Relaxed surfaces of SbSnLu7W11O48 (P1)

Miller indices refer to the conventional cell with roughly a = 10.0 Å, b = 13.7 Å, c = 9.8 Å, alpha = 90.1°, beta = 90.2°, gamma = 89.7°. A slab's termination, or an adsorbate's site, needn't be the most stable one. Unless it was free, the lattice is the bulk crystal's, which may come from another functional.

A (010) slab (7 Lu, 48 O, 1 Sb, 1 Sn and 11 W atoms), relaxed in r2SCAN with the first 26 atoms held:
68
Lattice="9.8382 0 0 -0.0337 9.9591 0 0 0 28.6802" pbc="T T F"
O 1.204 8.734 11.74
O 8.521 3.686 11.772
O 9.042 6.684 12.112
O 0.766 1.743 12.182
Lu 2.428 0.375 12.644
Lu 7.36 5.34 12.566
W 3.83 3.862 12.94
O 5.583 4.124 12.871
W 5.916 8.807 12.937
O 4.165 9.08 12.92
O 6.222 7.086 13.237
O 3.524 2.156 13.303
O 3.113 4.877 14.207
O 6.66 9.781 14.219
O 8.072 4.842 14.569
O 1.642 9.828 14.6
O 8.513 2.155 15.535
O 1.321 7.112 15.573
W 8.748 3.868 15.885
W 0.977 8.818 15.903
O 0.647 4.153 15.983
O 9.063 9.065 16.012
Lu 7.314 0.414 16.23
Lu 2.493 5.336 16.255
O 5.77 1.8 16.603
O 4.141 6.777 16.666
O 6.773 5.199 7.8
O 3.007 0.174 7.913
O 3.408 2.93 8.6
O 6.339 7.926 8.575
O 5.61 0.934 8.894
O 4.185 5.887 8.864
W 5.969 6.195 8.936
W 3.821 1.217 9
Lu 2.521 4.692 9.411
Lu 7.229 9.671 9.414
O 8.997 8.364 9.75
O 0.751 3.405 9.792
O 1.227 6.366 10.016
O 8.608 1.326 10.062
O 6.581 5.796 10.575
O 3.253 0.853 10.66
W 9.58 2.525 10.949
W 0.208 7.527 10.903
O 3.115 4.316 11.378
O 6.607 9.292 11.374
O 3.654 3.854 17.177
O 6.186 8.679 17.2
O 7.916 4.389 17.383
O 1.749 9.329 17.423
Sb 4.739 2.572 17.96
W 5.132 7.481 17.955
O 8.182 0.952 18.218
O 1.473 5.864 18.19
O 6.094 6.216 18.829
O 3.755 1.315 18.914
O 4.058 8.289 19.098
O 5.839 3.409 19.287
Sn 7.363 4.673 19.26
Lu 2.354 9.738 19.374
O 8.743 6.029 19.744
W 8.809 1.438 19.81
W 0.753 6.297 19.758
O 0.723 1.036 19.903
O 8.532 3.248 20.062
O 1.199 8.001 20.1
O 1.474 5.311 20.949
O 7.972 0.551 21.005
